Relaxed crystal structures

Dy3Sb2Te (Immm), relaxed in r2SCAN+rVV10:
{"group": "Immm", "cell": {"a": 4.353, "b": 6.142, "c": 13.056}, "sites": [["Dy", "2a", 0, 0, 0], ["Dy", "4i", 0, 0, 0.3271], ["Sb", "4j", 0.5, 0, 0.1648], ["Te", "2d", 0.5, 0, 0.5]]}

Er6CoTe2 (Amm2), relaxed in r2SCAN+rVV10:
{"group": "Amm2", "cell": {"a": 3.899, "b": 14.334, "c": 8.139}, "sites": [["Er", "2a", 0, 0, 0], ["Er", "2b", 0.5, 0, 0.3781], ["Er", "4d", 0, 0.1998, 0.4087], ["Er", "4e", 0.5, 0.1195, 0.7233], ["Co", "2a", 0, 0, 0.6338], ["Te", "4e", 0.5, 0.1655, 0.1082]]}

Er6CoTe2 (Amm2), relaxed in PBEsol:
{"group": "Amm2", "cell": {"a": 3.819, "b": 14.217, "c": 8.078}, "sites": [["Er", "2a", 0, 0, 0], ["Er", "2b", 0.5, 0, 0.3773], ["Er", "4d", 0, 0.2006, 0.4106], ["Er", "4e", 0.5, 0.12, 0.7243], ["Co", "2a", 0, 0, 0.6333], ["Te", "4e", 0.5, 0.1653, 0.1101]]}
